Relaxed structures from a DFT study of the gas-phase abstraction Mo((CH3)3CN)2(N(CH3)2)2 + H → Mo(CH3C(CH2)(CH3)N)((CH3)3CN)(N(CH3)2)2 + H2

They can include metastable forms and fragments. Learned potentials proposed many of the starting structures.

A free molecule (12 C, 30 H, 1 Mo and 4 N atoms, singlet), relaxed in ωB97X-D3(BJ):
47
pbc="F F F"
Mo -0.328 -0.758 -0.015
C -2.584 1.971 -2.056
H -2.766 2.962 -2.501
H -3.34 1.796 -1.274
H -2.714 1.207 -2.838
C -1.171 1.89 -1.46
C -0.117 2.103 -2.556
H 0.895 2.023 -2.132
H -0.222 1.337 -3.34
H -0.229 3.097 -3.019
C -1.007 2.932 -0.345
H 0.004 2.875 0.084
H -1.166 3.951 -0.733
H -1.732 2.744 0.461
N -0.993 0.567 -0.907
C 2.82 1.256 0.434
H 3.192 0.625 -0.388
H 2.094 1.969 0.017
H 3.666 1.823 0.855
C 2.155 0.388 1.511
C 3.172 -0.608 2.09
H 4.012 -0.078 2.567
H 2.691 -1.251 2.843
H 3.574 -1.251 1.292
C 1.574 1.265 2.629
H 1.076 0.638 3.385
H 2.368 1.848 3.122
H 0.828 1.962 2.218
N 1.078 -0.369 0.916
C -0.449 -2.296 -2.598
H -1.259 -1.564 -2.724
H 0.276 -2.155 -3.425
H -0.883 -3.31 -2.706
N 0.191 -2.131 -1.308
C 1.293 -3.052 -1.11
H 0.95 -4.104 -1.143
H 2.063 -2.928 -1.898
H 1.77 -2.879 -0.136
C -3.128 -1.194 1.014
H -3.311 -0.696 0.052
H -3.656 -2.167 1.004
H -3.582 -0.578 1.815
N -1.705 -1.37 1.232
C -1.409 -1.995 2.506
H -0.324 -2.084 2.649
H -1.848 -3.01 2.569
H -1.821 -1.401 3.347

A free molecule (12 C, 29 H, 1 Mo and 4 N atoms, doublet), relaxed in ωB97X-D3(BJ):
46
pbc="F F F"
Mo 0.227 -0.652 -0.387
C -0.36 0.981 2.91
H 0.68 0.977 3.248
H -0.825 1.939 2.66
C -1.001 -0.312 2.489
C -0.703 -1.42 3.511
H -1.134 -1.171 4.494
H 0.384 -1.547 3.629
H -1.128 -2.376 3.168
C -2.514 -0.142 2.299
H -2.961 -1.085 1.95
H -2.994 0.151 3.246
H -2.717 0.633 1.544
N -0.425 -0.717 1.217
C 0.664 2.857 -2.474
H -0.059 2.441 -3.193
H 1.671 2.516 -2.76
H 0.634 3.956 -2.545
C 0.328 2.393 -1.049
C -1.09 2.838 -0.664
H -1.177 3.936 -0.687
H -1.826 2.411 -1.362
H -1.333 2.485 0.349
C 1.355 2.944 -0.05
H 1.35 4.046 -0.052
H 1.122 2.589 0.965
H 2.366 2.596 -0.313
N 0.388 0.949 -1.018
C -1.29 -1.243 -2.939
H -1.05 -2.069 -3.637
H -2.364 -1.001 -3.07
H -0.701 -0.364 -3.233
N -1.002 -1.612 -1.568
C -1.784 -2.747 -1.117
H -2.87 -2.541 -1.194
H -1.571 -3.649 -1.724
H -1.556 -2.982 -0.068
C 2.421 -2.439 0.649
H 2.753 -3.377 0.164
H 1.589 -2.681 1.325
H 3.265 -2.064 1.262
N 2.009 -1.455 -0.333
C 3.085 -1.075 -1.228
H 3.448 -1.943 -1.813
H 2.745 -0.306 -1.935
H 3.949 -0.668 -0.665

The reactants' complex (12 C, 31 H, 1 Mo and 4 N atoms, doublet), relaxed in ωB97X-D3(BJ):
48
pbc="F F F"
Mo -0.333 -0.543 0.222
C -1.424 2.998 -0.328
H -1.411 4.02 -0.742
H -0.729 2.949 0.524
H -2.437 2.785 0.046
C -1.023 1.969 -1.394
C -2.008 2.01 -2.572
H -1.734 1.256 -3.325
H -3.03 1.792 -2.224
H -2.008 3.003 -3.052
C 0.404 2.24 -1.888
H 0.701 1.484 -2.632
H 0.476 3.238 -2.352
H 1.111 2.186 -1.048
N -1.075 0.646 -0.804
C 1.758 2.092 2.124
H 1.582 2.738 1.251
H 0.827 2.037 2.708
H 2.541 2.553 2.747
C 2.182 0.686 1.675
C 3.422 0.765 0.771
H 4.266 1.216 1.316
H 3.721 -0.238 0.433
H 3.211 1.378 -0.119
C 2.464 -0.2 2.897
H 2.748 -1.215 2.576
H 3.283 0.216 3.506
H 1.562 -0.277 3.523
N 1.11 0.098 0.912
C 1.768 -2.435 -0.888
H 2.299 -2.176 0.038
H 1.945 -3.51 -1.093
H 2.229 -1.863 -1.719
N 0.345 -2.175 -0.748
C -0.38 -2.668 -1.905
H -0.105 -2.13 -2.835
H -0.175 -3.744 -2.073
H -1.465 -2.542 -1.769
C -3.498 -1.292 0.383
H -3.472 -0.31 -0.103
H -4.177 -1.972 -0.163
H -3.895 -1.182 1.41
N -2.171 -1.851 0.42
C -2.087 -3.162 1.005
H -1.132 -3.623 0.714
H -2.94 -3.796 0.705
H -2.106 -3.069 2.108
H -1.139 -0.382 1.76
